Relaxed structures: Fm-3m Ag(111) on R-3m NaYS2(0001)

7 cells of Ag(111) on 4 of NaYS2(0001), with [12-3] along [1-210]; the film is strained by +3.7% and +3.7% in the plane and −2.7% along its normal. The learned potential PET-MAD placed the film on the substrate, for up to three pairs of terminations. DFT then relaxed up to 6 Å on each side of the interface, with the rest of the substrate held and the rest of the film rigid, and the same atoms of each slab alone.

The interface (Ag35Na12S24Y12), relaxed in r2SCAN+rVV10:
83
Lattice="-7.9174 0 0 3.9587 -6.8567 0 0 0 44.8" pbc="T T F"
Na -2.009 -3.445 7.186
Na -3.988 -0.017 7.186
S -0.016 -4.58 8.535
S -1.995 -1.152 8.535
S -3.95 -4.564 8.597
S -5.93 -1.136 8.597
Y 1.997 -5.706 10.048
Y 0.018 -2.277 10.048
Y -2.002 -5.727 10.114
Y -3.981 -2.298 10.114
S 0.021 -6.843 11.589
S -1.959 -3.414 11.589
S 1.956 -3.441 11.591
S -0.023 -0.012 11.591
Na -3.959 -4.571 13.367
Na 0 -4.571 13.367
Na -5.938 -1.143 13.367
Na -1.979 -1.143 13.367
S -1.979 -5.714 15.129
S 1.979 -5.714 15.129
S -3.959 -2.286 15.129
S 0 -2.286 15.129
Y -1.979 -3.428 16.645
Y 1.979 -3.428 16.645
Y -3.959 0 16.645
Y 0 0 16.645
S -3.959 -4.571 18.16
S 0 -4.571 18.16
S -5.938 -1.143 18.16
S -1.979 -1.143 18.16
Na -1.979 -5.714 19.922
Na 1.979 -5.714 19.922
Na -3.959 -2.286 19.922
Na 0 -2.286 19.922
S -3.95 -6.855 21.695
S -5.932 -3.423 21.691
S -1.988 -3.431 21.71
S -3.966 -0.005 21.71
Y -3.985 -4.584 23.224
Y 0.02 -4.558 23.203
Y -5.959 -1.158 23.225
Y -1.958 -1.129 23.211
S -1.998 -5.722 24.721
S 1.983 -5.703 24.73
S -3.967 -2.295 24.731
S 0.013 -2.275 24.74
Na -0.012 -6.845 26.056
Na -1.948 -3.438 26.05
Ag -3.738 -5.886 28.387
Ag 1.876 -3.982 28.375
Ag -0.354 -2.011 28.399
Ag -0.928 -4.97 28.514
Ag -3.258 -2.93 28.544
Ag -5.486 -1.031 28.496
Ag -2.556 -0.047 28.55
Ag 2.485 -5.562 30.727
Ag -2.639 -4.629 30.737
Ag 0.214 -3.634 30.716
Ag -4.939 -2.667 30.747
Ag -7.187 -0.682 30.712
Ag -0.36 -6.601 30.755
Ag -2.031 -1.703 30.755
Ag -2.074 -6.264 33.013
Ag 0.754 -5.285 33.013
Ag -4.336 -4.305 33.013
Ag -1.509 -3.325 33.013
Ag 1.319 -2.346 33.013
Ag -3.771 -1.366 33.013
Ag -0.943 -0.387 33.013
Ag -3.77 -5.941 35.296
Ag -0.943 -4.961 35.296
Ag 1.885 -3.982 35.296
Ag -3.205 -3.002 35.296
Ag -0.377 -2.023 35.296
Ag -5.467 -1.043 35.296
Ag -2.639 -0.064 35.296
Ag -0.379 -6.591 37.579
Ag 2.449 -5.612 37.579
Ag -2.641 -4.632 37.579
Ag 0.187 -3.653 37.579
Ag -4.903 -2.673 37.579
Ag -2.075 -1.694 37.579
Ag -7.165 -0.714 37.579

The strained slab of Fm-3m Ag(111) alone (Ag35), relaxed in r2SCAN+rVV10:
35
Lattice="-7.9174 0 0 3.9587 -6.8567 0 0 0 22.4" pbc="T T F"
Ag -3.764 -5.921 6.639
Ag -0.94 -4.941 6.637
Ag 1.887 -3.965 6.639
Ag -3.201 -2.986 6.637
Ag -0.374 -2.004 6.64
Ag -5.463 -1.025 6.636
Ag -2.636 -0.043 6.639
Ag -0.371 -6.575 8.918
Ag 2.456 -5.598 8.919
Ag -2.633 -4.618 8.917
Ag 0.196 -3.636 8.918
Ag -4.896 -2.655 8.916
Ag -2.07 -1.679 8.917
Ag -7.159 -0.696 8.918
Ag -2.068 -6.249 11.198
Ag 0.759 -5.27 11.198
Ag -4.33 -4.29 11.198
Ag -1.503 -3.311 11.198
Ag 1.325 -2.331 11.198
Ag -3.765 -1.352 11.198
Ag -0.937 -0.372 11.198
Ag -3.765 -5.926 13.481
Ag -0.937 -4.947 13.481
Ag 1.891 -3.967 13.481
Ag -3.199 -2.988 13.481
Ag -0.372 -2.008 13.481
Ag -5.461 -1.028 13.481
Ag -2.634 -0.049 13.481
Ag -0.373 -6.577 15.764
Ag 2.455 -5.597 15.764
Ag -2.635 -4.617 15.764
Ag 0.192 -3.638 15.764
Ag -4.897 -2.659 15.764
Ag -2.07 -1.679 15.764
Ag -7.159 -0.699 15.764
